Relaxed structures from a DFT study of interstitial H in amorphous In-Ga oxide (In:Ga = 1:2)

They can include metastable forms and reference structures, such as a clean host or a free molecule. Learned potentials proposed many of the starting structures, and made any amorphous part.

A periodic cell (Ga48HIn24O108, charge +1), relaxed in r2SCAN:
181
Lattice="13.0972 0 0 0 13.0972 0 0 0 13.0972" pbc="T T T"
O 9.19 1.359 0.003
O 10.6 9.379 0.064
O 0.883 5.946 0.194
O 3.128 9.03 0.329
Ga 10.218 11.172 0.334
Ga 12.99 1.79 0.534
O 0.597 10.442 0.513
O 8.334 10.825 0.467
O 11.151 12.749 0.658
In 4.471 0.112 0.836
Ga 2.655 3.202 0.832
O 3.806 5.828 0.857
O 5.741 11.535 0.979
O 6.719 5.755 1.083
Ga 8.552 6.118 1.156
O 6.239 1.431 1.325
O 12.732 8.093 1.253
Ga 11.125 4.179 1.386
O 0.672 0.442 1.456
O 3.14 1.557 1.506
O 11.524 2.411 1.537
O 9.102 7.829 1.7
O 9.362 4.607 1.837
In 10.006 0.993 1.915
H 6.215 5.91 1.9
Ga 0.151 6.453 1.916
Ga 7.062 10.841 2.045
In 12.82 11.766 1.988
In 1.804 9.118 2.073
O 10.943 10.801 2.316
In 11.024 8.694 2.352
O 6.797 9.04 2.42
O 3.21 12.162 2.366
O 2.544 4.033 2.513
O 12.533 4.829 2.459
Ga 3.176 5.802 2.559
O 1.784 7.025 2.613
Ga 2.069 0.494 2.682
Ga 6.725 2.034 2.943
O 3.564 9.394 3.215
O 8.52 1.605 3.282
O 8.237 11.832 3.258
O 6.72 3.813 3.354
Ga 8.216 8.26 3.378
O 0.629 10.248 3.357
Ga 8.42 4.56 3.525
O 4.699 6.27 3.511
O 11.774 7.125 3.479
O 10.909 0.109 3.629
O 8.15 6.346 3.672
Ga 3.921 11.13 3.691
In 5.207 8.313 3.79
O 5.742 11.132 3.795
Ga 10.048 11.454 3.88
O 0.502 12.79 3.886
O 9.633 9.354 4.03
O 0.334 2.595 4.149
O 5.873 0.924 4.176
O 2.644 1.276 4.25
Ga 2.282 3.141 4.218
Ga 12.981 4.377 4.208
Ga 6.862 12.393 4.438
Ga 12.409 1.046 4.628
O 9.603 3.867 4.65
Ga 1.069 11.291 4.835
Ga 9.227 2.045 4.939
O 4.054 3.233 4.879
O 1.609 4.829 4.854
In 5.417 4.755 4.867
O 7.046 8.135 4.89
Ga 4.269 1.401 5.089
Ga 11.277 6.773 5.186
O 2.907 11.512 5.226
O 10.995 2.035 5.472
O 11.932 5.062 5.55
Ga 7.922 6.611 5.729
O 10.636 11.347 5.684
O 4.869 9.069 5.81
O 7.178 4.955 5.925
O 9.648 7.155 5.96
O 2.065 7.887 6.077
O 11.958 8.169 6.216
In 10.038 9.325 6.225
O 7.283 12.575 6.165
O 8.043 2.038 6.317
Ga 10.829 3.734 6.303
O 12.864 0.398 6.391
O 4.496 5.904 6.361
O 0.574 10.531 6.424
In 2.462 5.806 6.506
Ga 6.569 9.068 6.543
O 4.549 0.304 6.56
Ga 0.517 8.711 6.59
O 8.099 10.099 6.583
Ga 6.47 1.019 6.925
Ga 3.51 8.743 6.942
O 2.306 2.316 7.043
O 5.746 2.733 7
Ga 3.35 12.029 7.015
Ga 11.355 12.508 6.966
Ga 7.567 3.65 7.338
O 9.423 4.391 7.322
O 7.18 7.471 7.336
Ga 1.066 1.126 7.594
Ga 7.463 11.467 7.728
O 10.355 0.718 7.798
O 11.866 3.258 7.878
O 3.389 10.346 7.914
O 1.884 12.604 7.962
In 3.992 2.753 8.135
O 1.418 5.148 8.178
O 6.187 10.143 8.237
In 5.52 6.221 8.266
O 3.634 7.525 8.332
O 10.108 9.114 8.334
O 11.664 5.919 8.445
O 6.644 0.021 8.511
O 0.629 8.714 8.508
O 11.869 11.594 8.486
In 0.714 10.952 8.646
Ga 12.864 4.562 8.72
O 7.172 4.979 8.743
Ga 9.875 5.342 8.78
Ga 11.474 1.723 8.904
O 4.163 4.718 8.882
O 7.856 2.593 8.981
In 8.218 8.301 9.116
O 8.719 11.707 9.108
In 8.694 0.759 9.195
O 0.173 1.421 9.234
In 11.655 7.851 9.243
Ga 4.803 10.523 9.43
O 4.117 12.296 9.561
Ga 2.561 4.901 9.712
O 4.85 1.874 9.78
O 9.643 6.909 9.766
O 6.463 7.448 9.765
In 2.263 8.126 9.786
In 10.458 10.724 9.8
Ga 5.649 0.197 10.222
O 2.402 3.151 10.212
Ga 7.718 3.958 10.195
O 10.33 1.462 10.324
O 9.551 4.451 10.424
O 12.995 4.041 10.524
O 11.956 9.503 10.492
O 4.111 9.2 10.615
O 1.538 11.094 10.562
O 1.863 6.233 10.713
O 8.676 9.528 10.83
Ga 2.749 12.451 10.812
Ga 0.793 2.248 10.909
O 5.908 11.217 10.948
O 7.452 0.416 11.002
Ga 5.466 7.911 11.136
Ga 3.757 2.163 11.254
O 11.9 6.781 11.261
In 7.91 11.456 11.345
O 2.242 0.991 11.373
Ga 10.185 5.87 11.5
O 4.479 6.442 11.507
O 1.359 8.585 11.637
O 10.047 11.943 11.595
O 6.872 3.725 11.826
O 12.433 1.354 11.944
Ga 12.966 5.28 11.922
Ga 10.645 0.696 11.99
O 5.04 0.844 12.036
In 12.429 8.684 12.343
Ga 1.916 10.275 12.328
O 3.285 11.617 12.449
O 8.823 6.595 12.493
O 6.334 8.707 12.545
In 7.139 1.742 12.59
O 3.951 3.425 12.615
In 2.65 6.971 12.641
In 5.337 4.981 12.718
In 4.89 10.233 12.707
O 11.292 4.894 12.818
In 8.496 8.704 12.793
O 1.056 3.075 12.983

A periodic cell (Ga48HIn24O108, charge +1), relaxed in HSE06:
181
Lattice="13.0972 0 0 0 13.0972 0 0 0 13.0972" pbc="T T T"
O 9.192 1.361 0.007
O 10.63 9.448 0.028
O 0.857 5.947 0.181
O 3.136 9.005 0.318
Ga 10.217 11.207 0.317
Ga 12.993 1.771 0.539
O 0.625 10.427 0.515
O 8.338 10.853 0.468
O 11.148 12.762 0.665
In 4.499 0.116 0.846
Ga 2.663 3.182 0.834
O 3.76 5.782 0.836
O 6.679 5.722 0.99
O 5.739 11.523 0.993
O 12.69 8.087 1.222
O 6.256 1.427 1.314
Ga 8.506 6.179 1.306
Ga 11.1 4.173 1.384
O 0.673 0.429 1.474
O 3.151 1.537 1.501
O 11.536 2.41 1.532
O 9.146 7.973 1.696
O 9.356 4.575 1.822
H 6.181 5.849 1.808
In 10.021 1.009 1.917
Ga 0.124 6.473 1.91
In 12.856 11.74 1.976
In 1.857 9.112 2.07
Ga 7.064 10.849 2.068
In 11.038 8.735 2.348
O 10.981 10.829 2.35
O 3.228 12.158 2.367
O 2.538 4.016 2.513
O 12.5 4.851 2.466
Ga 3.149 5.79 2.538
O 6.809 9.064 2.508
O 1.772 7.029 2.584
Ga 2.083 0.48 2.68
Ga 6.733 2.039 2.932
O 8.063 6.342 3.24
O 3.614 9.375 3.209
O 8.535 1.649 3.261
O 0.688 10.249 3.331
O 8.243 11.848 3.268
O 6.691 3.808 3.356
Ga 8.248 8.258 3.41
Ga 8.385 4.569 3.513
O 4.641 6.261 3.529
O 11.82 7.18 3.476
O 10.873 0.152 3.671
Ga 3.938 11.116 3.682
In 5.237 8.266 3.788
O 5.75 11.165 3.802
Ga 10.058 11.472 3.894
O 0.488 12.778 3.902
O 0.337 2.592 4.147
O 9.644 9.382 4.055
O 5.888 0.939 4.174
O 2.658 1.277 4.238
Ga 2.282 3.135 4.211
Ga 12.976 4.367 4.196
Ga 6.872 12.411 4.445
Ga 12.401 1.054 4.639
O 9.57 3.92 4.66
Ga 1.082 11.279 4.825
Ga 9.241 2.08 4.917
O 4.048 3.236 4.891
O 1.601 4.817 4.855
In 5.396 4.766 4.856
O 7.085 7.972 4.913
Ga 4.28 1.406 5.084
Ga 11.32 6.794 5.162
O 2.917 11.494 5.212
O 10.998 2.104 5.466
O 11.932 5.076 5.534
O 10.637 11.352 5.701
O 7.199 4.958 5.846
O 9.637 7.164 5.807
O 4.91 9.005 5.8
Ga 7.936 6.595 5.941
O 2.069 7.868 6.115
O 11.952 8.164 6.246
In 10.038 9.335 6.224
O 7.293 12.582 6.171
O 8.046 2.056 6.288
Ga 10.795 3.791 6.303
O 12.845 0.427 6.408
O 4.491 5.859 6.401
O 0.584 10.516 6.41
O 4.558 0.294 6.539
In 2.456 5.784 6.495
Ga 6.594 9.045 6.54
O 8.087 10.102 6.53
Ga 0.519 8.704 6.614
Ga 6.484 1.016 6.929
Ga 3.533 8.733 6.934
O 5.754 2.721 7.002
Ga 3.357 12.025 6.993
Ga 11.357 12.509 6.978
O 2.329 2.292 7.079
Ga 7.561 3.644 7.312
O 9.391 4.504 7.311
O 7.197 7.488 7.419
Ga 1.076 1.112 7.605
Ga 7.474 11.459 7.717
O 10.355 0.712 7.805
O 11.781 3.311 7.916
O 3.452 10.348 7.876
O 1.881 12.579 7.94
In 4.013 2.753 8.14
O 1.409 5.125 8.161
O 6.225 10.122 8.245
In 5.465 6.214 8.332
O 3.666 7.55 8.346
O 10.071 9.099 8.332
O 6.655 0.019 8.512
O 11.664 5.939 8.479
O 0.653 8.733 8.521
O 11.871 11.58 8.486
In 0.71 10.948 8.645
Ga 12.855 4.571 8.729
O 7.093 4.936 8.708
Ga 9.899 5.33 8.829
Ga 11.46 1.739 8.896
O 7.909 2.596 8.943
O 4.132 4.699 8.91
O 8.727 11.704 9.095
In 8.697 0.75 9.205
O 0.161 1.459 9.217
In 8.204 8.303 9.193
In 11.614 7.851 9.274
Ga 4.827 10.515 9.422
O 4.127 12.276 9.566
Ga 2.52 4.878 9.716
O 4.837 1.854 9.78
O 9.627 6.907 9.794
O 6.467 7.406 9.816
In 2.279 8.133 9.787
In 10.453 10.728 9.798
Ga 5.65 0.184 10.226
O 2.388 3.144 10.246
Ga 7.687 3.94 10.163
O 10.327 1.469 10.319
O 13.009 4.062 10.527
O 9.499 4.472 10.45
O 11.937 9.497 10.479
O 1.548 11.076 10.547
O 4.132 9.2 10.61
O 1.879 6.252 10.688
Ga 2.761 12.425 10.812
Ga 0.794 2.242 10.921
O 8.68 9.547 10.853
O 5.928 11.22 10.944
O 7.454 0.418 11.002
Ga 5.47 7.912 11.175
O 2.241 0.965 11.347
Ga 3.75 2.136 11.256
O 11.859 6.789 11.288
In 7.914 11.466 11.362
O 4.471 6.452 11.527
Ga 10.138 5.87 11.566
O 1.357 8.578 11.631
O 10.043 11.968 11.579
O 6.833 3.682 11.774
O 12.431 1.354 11.946
Ga 12.921 5.291 11.927
Ga 10.638 0.716 11.987
O 5.037 0.819 12.035
In 12.428 8.692 12.333
Ga 1.928 10.252 12.322
O 3.291 11.586 12.439
In 7.152 1.745 12.585
O 3.958 3.387 12.619
O 8.844 6.625 12.603
In 2.629 6.952 12.634
O 6.35 8.736 12.553
In 5.312 4.955 12.685
In 4.904 10.244 12.702
O 11.277 4.859 12.805
In 8.531 8.725 12.818
O 1.07 3.036 12.99

A periodic cell (Ga48HIn24O108, charge +1), relaxed in r2SCAN:
181
Lattice="13.0972 0 0 0 13.0972 0 0 0 13.0972" pbc="T T T"
O 10.67 9.483 0.059
O 0.766 6.05 0.206
Ga 10.249 11.258 0.292
O 3.15 8.998 0.354
O 8.364 10.856 0.382
Ga 13.015 1.905 0.598
H 6.392 7.025 0.593
O 0.7 10.567 0.577
In 4.54 0.127 0.682
O 11.169 12.827 0.664
Ga 2.755 3.431 0.788
O 3.574 5.492 0.879
O 6.628 6.105 0.869
O 5.72 11.499 1.068
O 6.258 1.4 1.199
Ga 8.498 6.195 1.332
O 12.75 8.236 1.28
O 3.3 1.693 1.356
Ga 11.054 4.194 1.407
O 0.687 0.576 1.594
O 11.508 2.431 1.577
O 9.277 4.54 1.746
O 9.111 8.023 1.683
In 9.901 1.068 1.839
Ga 0.048 6.543 1.941
Ga 7.176 10.792 1.892
In 12.825 11.859 2.018
In 1.724 9.161 2.077
In 11.003 8.849 2.35
O 3.278 12.253 2.319
O 10.896 10.959 2.368
Ga 2.271 0.681 2.487
O 12.485 4.877 2.469
O 6.757 9.082 2.474
O 2.449 3.988 2.593
O 1.728 7.053 2.578
Ga 3.06 5.77 2.653
Ga 6.631 2.059 2.839
O 8.453 1.986 3.05
O 6.573 3.855 3.242
O 3.464 9.421 3.221
O 8.055 11.783 3.209
O 8.186 6.298 3.283
O 11.761 7.216 3.417
Ga 8.202 8.248 3.384
O 0.608 10.355 3.371
Ga 8.36 4.441 3.502
O 4.462 6.34 3.707
Ga 3.776 11.165 3.703
O 10.22 0.275 3.79
In 5.154 8.381 3.784
Ga 9.894 11.512 3.922
O 5.822 0.857 4.037
O 9.584 9.431 4.035
O 13.093 12.771 4.039
O 2.553 1.228 4.208
Ga 13.039 4.496 4.199
O 5.5 10.962 4.201
O 0.417 2.726 4.28
Ga 2.291 3.166 4.307
Ga 6.691 12.276 4.393
O 9.66 3.8 4.564
Ga 9.381 1.836 4.738
O 4.078 3.137 4.836
In 5.379 4.745 4.802
Ga 12.629 1.231 4.898
O 1.665 4.953 4.859
O 7.046 7.98 4.866
Ga 0.895 11.386 4.885
Ga 4.23 1.301 4.992
Ga 11.285 6.817 5.122
O 2.74 11.598 5.223
O 11.108 2.077 5.48
O 11.94 5.132 5.524
O 7.249 4.934 5.717
O 10.661 11.369 5.698
O 9.628 7.196 5.817
Ga 7.929 6.594 5.852
O 4.867 8.783 5.876
O 7.351 12.556 6.048
O 2.025 7.961 6.058
O 8.168 2.014 6.15
Ga 10.782 3.784 6.194
O 11.945 8.207 6.169
In 10.05 9.359 6.205
O 4.598 0.253 6.457
In 2.45 5.915 6.543
Ga 6.566 9.026 6.516
O 8.076 10.07 6.505
O 0.509 10.589 6.495
O 12.997 0.466 6.58
O 4.439 5.364 6.601
Ga 0.48 8.763 6.623
Ga 6.588 1.032 6.756
O 5.881 2.742 6.868
O 2.401 2.366 7.028
Ga 3.455 8.786 6.97
Ga 3.361 12.047 6.976
Ga 11.437 12.498 6.971
Ga 7.647 3.63 7.197
O 9.419 4.52 7.235
O 7.174 7.45 7.378
Ga 7.476 11.469 7.635
O 10.412 0.718 7.744
Ga 1.234 1.188 7.747
In 4.133 3.072 7.924
O 11.812 3.334 7.86
O 3.433 10.379 7.893
O 2.009 12.64 8.086
O 1.456 5.136 8.208
O 6.232 10.127 8.218
In 5.487 6.212 8.348
O 3.551 7.436 8.255
O 10.104 9.122 8.313
O 6.703 0.07 8.376
O 11.7 5.962 8.43
O 0.651 8.736 8.529
O 11.913 11.635 8.535
O 7.141 4.933 8.619
Ga 12.876 4.577 8.718
In 0.758 10.989 8.694
Ga 11.518 1.761 8.83
Ga 9.934 5.343 8.761
O 7.949 2.592 8.87
O 8.722 11.69 9.046
In 8.766 0.748 9.12
In 8.214 8.306 9.131
O 4.255 4.744 9.223
O 0.201 1.497 9.268
In 11.631 7.858 9.274
Ga 4.901 10.48 9.487
O 4.776 1.965 9.582
O 4.3 12.261 9.615
O 9.631 6.903 9.747
Ga 2.539 4.904 9.784
O 6.474 7.414 9.828
In 2.259 8.106 9.819
In 10.476 10.739 9.782
Ga 5.684 0.41 9.994
Ga 7.724 3.954 10.084
O 10.393 1.464 10.265
O 2.329 3.171 10.253
O 9.549 4.451 10.382
O 12.961 4.068 10.522
O 4.082 9.12 10.54
O 11.965 9.514 10.492
O 1.639 11.106 10.578
O 1.839 6.246 10.769
O 8.729 9.534 10.811
Ga 2.877 12.452 10.808
O 7.435 0.399 10.872
Ga 0.795 2.27 10.959
Ga 3.753 2.204 11.129
O 5.98 10.825 11.065
Ga 5.468 7.933 11.182
O 2.294 0.975 11.337
O 11.863 6.784 11.276
In 7.905 11.464 11.267
Ga 10.169 5.817 11.542
O 10.061 11.99 11.559
O 6.895 3.725 11.721
O 4.448 6.524 11.675
O 1.356 8.623 11.677
Ga 10.693 0.747 11.945
O 5.083 0.879 11.864
Ga 12.941 5.275 11.933
O 12.475 1.409 12.006
In 12.432 8.653 12.332
Ga 1.95 10.307 12.345
In 7.157 1.762 12.475
O 4.025 3.424 12.492
O 3.382 11.608 12.459
O 8.946 6.621 12.613
In 5.363 4.964 12.704
In 2.606 6.951 12.723
O 6.361 8.548 12.693
In 8.601 8.7 12.749
O 11.292 4.824 12.804
In 4.917 10.14 12.832
O 9.193 1.371 12.982
O 1.104 3.151 13.001

A periodic cell (Ga48HIn24O108, charge +1), relaxed in HSE06:
181
Lattice="13.0972 0 0 0 13.0972 0 0 0 13.0972" pbc="T T T"
O 10.666 9.482 0.06
O 0.763 6.05 0.178
O 3.146 8.969 0.327
Ga 10.245 11.251 0.293
O 8.362 10.848 0.395
Ga 13.021 1.886 0.603
H 6.391 7.007 0.585
O 0.718 10.552 0.592
In 4.553 0.115 0.715
O 11.163 12.814 0.674
Ga 2.763 3.422 0.791
O 3.553 5.487 0.83
O 6.637 6.091 0.841
O 5.718 11.478 1.038
O 6.266 1.397 1.214
O 3.292 1.68 1.342
Ga 8.5 6.201 1.337
O 12.724 8.222 1.262
Ga 11.062 4.195 1.411
O 0.681 0.566 1.616
O 11.513 2.433 1.571
O 9.108 8.026 1.688
In 9.918 1.068 1.848
O 9.295 4.56 1.764
Ga 0.055 6.547 1.925
Ga 7.156 10.794 1.91
In 12.839 11.843 2.025
In 1.744 9.162 2.063
In 10.997 8.842 2.345
O 3.287 12.269 2.322
O 10.92 10.947 2.383
Ga 2.275 0.687 2.491
O 12.488 4.891 2.474
O 6.759 9.081 2.486
O 2.498 4.006 2.594
Ga 3.079 5.796 2.598
O 1.732 7.061 2.55
Ga 6.65 2.068 2.845
O 8.467 1.987 3.045
O 6.579 3.859 3.246
O 3.478 9.429 3.204
O 8.054 11.784 3.216
O 8.176 6.302 3.276
O 11.775 7.236 3.422
Ga 8.201 8.251 3.392
O 0.647 10.369 3.358
Ga 8.36 4.453 3.509
O 4.508 6.361 3.597
Ga 3.775 11.169 3.696
O 10.208 0.272 3.791
In 5.157 8.387 3.783
Ga 9.898 11.506 3.921
O 9.582 9.433 4.035
O 5.837 0.896 4.063
O 5.513 11.01 4.124
O 0.007 12.776 4.056
O 2.602 1.28 4.186
Ga 13.04 4.497 4.208
O 0.429 2.731 4.285
Ga 2.307 3.198 4.299
Ga 6.697 12.304 4.397
O 9.64 3.798 4.577
Ga 9.378 1.841 4.74
In 5.381 4.803 4.766
Ga 12.634 1.239 4.908
O 4.069 3.199 4.925
O 1.657 4.955 4.875
O 7.043 7.971 4.87
Ga 0.903 11.381 4.884
Ga 4.253 1.354 5.016
Ga 11.294 6.832 5.12
O 2.744 11.61 5.212
O 11.107 2.089 5.472
O 11.92 5.133 5.51
O 7.243 4.934 5.713
O 10.649 11.364 5.706
O 9.627 7.203 5.789
Ga 7.933 6.591 5.856
O 4.881 8.88 5.852
O 8.156 2.012 6.147
O 2.033 7.953 6.094
O 7.314 12.547 6.071
Ga 10.765 3.792 6.193
O 11.945 8.21 6.184
In 10.041 9.355 6.208
O 4.507 5.691 6.447
O 4.572 0.282 6.477
In 2.477 5.906 6.545
Ga 6.581 9.024 6.513
O 8.08 10.078 6.508
O 0.519 10.58 6.487
O 12.964 0.47 6.593
Ga 0.485 8.76 6.634
Ga 6.601 1.028 6.788
O 5.869 2.722 6.912
Ga 3.486 8.777 6.966
Ga 3.354 12.044 6.965
Ga 11.417 12.491 6.982
O 2.381 2.325 7.081
Ga 7.636 3.629 7.196
O 9.406 4.53 7.238
O 7.2 7.46 7.376
Ga 7.475 11.461 7.654
O 10.403 0.709 7.768
Ga 1.201 1.151 7.763
O 11.78 3.343 7.879
O 3.466 10.384 7.878
In 4.12 2.9 7.984
O 1.988 12.61 8.073
O 1.431 5.133 8.177
O 6.248 10.117 8.233
In 5.488 6.209 8.3
O 3.573 7.479 8.287
O 10.084 9.116 8.316
O 6.704 0.059 8.406
O 11.685 5.964 8.45
O 0.649 8.757 8.537
O 11.902 11.613 8.534
O 7.113 4.912 8.623
Ga 12.862 4.582 8.713
In 0.744 10.981 8.691
Ga 11.502 1.765 8.842
Ga 9.924 5.336 8.767
O 7.969 2.586 8.865
O 4.181 4.721 9.005
In 8.76 0.742 9.148
In 8.202 8.299 9.143
O 8.725 11.693 9.061
O 0.186 1.509 9.279
In 11.596 7.853 9.276
Ga 4.9 10.48 9.476
O 4.281 12.256 9.629
O 4.818 1.945 9.661
Ga 2.529 4.889 9.731
O 9.614 6.898 9.745
O 6.455 7.406 9.795
In 2.262 8.127 9.807
In 10.466 10.73 9.783
Ga 5.688 0.358 10.049
Ga 7.713 3.935 10.08
O 10.387 1.454 10.28
O 2.361 3.176 10.287
O 9.528 4.46 10.386
O 12.992 4.081 10.519
O 11.925 9.486 10.497
O 4.095 9.129 10.556
O 1.619 11.096 10.573
O 1.894 6.26 10.721
O 8.713 9.526 10.819
Ga 2.863 12.429 10.823
O 7.441 0.389 10.903
Ga 0.806 2.273 10.965
O 5.982 10.871 11.051
Ga 3.76 2.173 11.18
Ga 5.466 7.911 11.163
O 2.291 0.964 11.325
O 11.842 6.772 11.278
In 7.912 11.453 11.28
Ga 10.15 5.817 11.545
O 10.06 11.98 11.565
O 6.896 3.699 11.722
O 4.471 6.489 11.654
O 1.337 8.612 11.662
O 5.083 0.839 11.905
Ga 12.91 5.269 11.936
Ga 10.691 0.74 11.958
O 12.474 1.408 12.013
In 12.417 8.633 12.325
Ga 1.94 10.283 12.34
In 7.164 1.75 12.496
O 4.06 3.396 12.524
O 3.363 11.579 12.457
O 8.954 6.636 12.625
In 5.367 4.951 12.702
In 2.606 6.938 12.676
O 6.356 8.553 12.661
O 11.277 4.815 12.802
In 8.595 8.706 12.76
In 4.913 10.137 12.792
O 9.195 1.36 13.001
O 1.114 3.127 13.016

A periodic cell (Ga48HIn24O108, charge -1), relaxed in r2SCAN:
181
Lattice="13.0972 0 0 0 13.0972 0 0 0 13.0972" pbc="T T T"
O 10.62 9.39 0.112
O 0.762 6.124 0.169
Ga 10.269 11.2 0.302
O 3.1 8.982 0.352
O 8.379 10.861 0.399
Ga 13.031 1.957 0.575
O 0.642 10.55 0.56
In 4.558 0.17 0.722
O 11.208 12.773 0.667
Ga 2.765 3.528 0.762
O 3.501 5.469 0.86
Ga 8.42 6.073 1.049
O 5.712 11.509 0.99
O 6.678 5.756 1.093
O 6.273 1.469 1.181
O 3.286 1.77 1.313
O 12.723 8.229 1.303
Ga 11.078 4.211 1.449
O 0.676 0.612 1.568
O 11.519 2.44 1.578
O 9.005 7.819 1.656
In 9.956 1.024 1.831
O 9.339 4.66 1.834
Ga 0.053 6.537 1.931
Ga 7.126 10.796 1.882
In 1.706 9.153 2.046
In 12.83 11.857 2.007
In 10.911 8.768 2.325
O 3.271 12.335 2.258
Ga 2.258 0.763 2.446
O 6.723 9.084 2.432
O 10.897 10.9 2.366
O 12.549 4.854 2.459
O 2.425 4.028 2.607
Ga 3.052 5.806 2.64
O 1.696 7.065 2.624
Ga 6.706 2.107 2.807
O 8.502 1.925 3.013
O 3.418 9.476 3.219
O 8.054 11.778 3.202
O 6.668 3.858 3.333
Ga 8.119 8.204 3.337
O 0.646 10.387 3.342
O 11.645 7.125 3.373
Ga 8.422 4.521 3.539
O 4.489 6.403 3.608
Ga 3.748 11.228 3.636
O 10.255 0.233 3.782
O 8.331 6.349 3.788
In 5.098 8.457 3.809
O 5.839 0.883 3.945
Ga 9.889 11.473 3.895
O 9.518 9.37 4.001
O 5.497 11.018 4.031
O 0.021 12.784 4.001
O 2.604 1.335 4.145
Ga 13.037 4.518 4.22
O 0.394 2.736 4.307
Ga 2.278 3.229 4.32
Ga 6.692 12.3 4.375
O 9.689 3.74 4.549
Ga 9.371 1.808 4.728
O 4.083 3.283 4.847
In 5.431 4.856 4.766
Ga 12.611 1.215 4.876
Ga 4.307 1.465 4.852
O 1.643 4.965 4.903
O 6.938 8.092 4.867
Ga 0.937 11.404 4.864
Ga 11.195 6.814 5.112
O 2.753 11.785 5.114
O 11.091 2.013 5.5
O 11.905 5.137 5.514
Ga 7.938 6.618 5.715
O 10.637 11.327 5.677
O 7.236 4.941 5.821
O 4.765 8.95 5.939
O 9.648 7.186 6.046
O 11.934 8.274 5.99
O 8.144 1.958 6.126
O 2.022 7.88 6.131
O 7.198 12.527 6.081
Ga 10.823 3.731 6.186
In 9.998 9.344 6.212
O 4.543 5.708 6.431
O 0.611 10.523 6.435
O 12.981 0.403 6.538
O 4.558 0.668 6.463
In 2.513 5.848 6.597
Ga 0.454 8.698 6.597
Ga 6.499 9.011 6.556
O 8.018 10.066 6.58
Ga 6.548 1.051 6.813
Ga 3.542 12.208 6.83
O 2.29 2.426 7.037
O 5.928 2.806 6.968
H 4.633 11.178 7.046
Ga 11.453 12.42 6.967
Ga 3.43 8.672 7.097
Ga 7.671 3.628 7.202
O 9.467 4.405 7.226
O 7.168 7.44 7.338
Ga 1.216 1.13 7.683
Ga 7.372 11.442 7.701
O 10.433 0.63 7.763
O 11.897 3.255 7.828
O 2.086 12.613 7.896
In 4.11 2.766 7.957
O 1.447 5.128 8.224
In 5.568 6.129 8.291
O 3.602 7.273 8.333
O 10.114 9.124 8.31
O 6.168 10.045 8.323
O 6.642 0.011 8.424
O 11.684 5.911 8.399
O 0.484 8.611 8.498
O 2.977 9.876 8.451
O 12.006 11.521 8.482
In 0.923 10.927 8.593
Ga 12.874 4.555 8.713
O 7.295 4.957 8.662
Ga 9.889 5.349 8.7
Ga 11.54 1.704 8.813
O 7.995 2.557 8.856
O 4.268 4.611 8.993
O 8.722 11.664 9.05
In 8.757 0.706 9.127
In 8.209 8.291 9.097
In 11.646 7.828 9.246
O 0.228 1.397 9.254
Ga 4.747 10.447 9.491
O 4.794 1.783 9.639
O 4.104 12.212 9.604
Ga 2.626 4.896 9.721
O 9.646 6.893 9.705
O 6.501 7.351 9.812
In 2.269 8.158 9.754
In 10.516 10.724 9.751
Ga 5.652 0.148 10.146
Ga 7.805 3.904 10.093
O 2.381 3.162 10.229
O 10.421 1.413 10.254
O 9.635 4.413 10.338
O 12.98 4.019 10.517
O 11.866 9.429 10.567
O 1.436 11.215 10.617
O 1.963 6.252 10.725
O 4.192 9.124 10.744
O 8.71 9.515 10.801
Ga 2.753 12.473 10.841
O 7.496 0.389 10.903
Ga 0.821 2.257 10.896
O 5.932 11.216 10.954
Ga 3.797 2.192 11.155
O 11.914 6.698 11.244
Ga 5.554 7.851 11.213
In 7.942 11.434 11.277
O 2.279 1.02 11.405
Ga 10.226 5.797 11.461
O 1.341 8.634 11.61
O 10.116 11.943 11.568
O 6.97 3.681 11.708
O 4.543 6.458 11.721
Ga 10.73 0.707 11.935
O 5.09 0.843 11.919
O 12.496 1.424 11.998
Ga 12.973 5.167 11.985
In 12.423 8.555 12.339
Ga 1.868 10.312 12.311
O 8.917 6.598 12.434
O 3.295 11.596 12.448
In 7.207 1.745 12.463
O 4.061 3.46 12.467
O 6.421 8.75 12.56
In 2.657 6.961 12.653
In 8.558 8.678 12.75
In 4.874 10.191 12.7
O 11.29 4.811 12.83
In 5.46 4.949 12.826
O 9.252 1.349 12.983
O 1.071 3.27 13.006
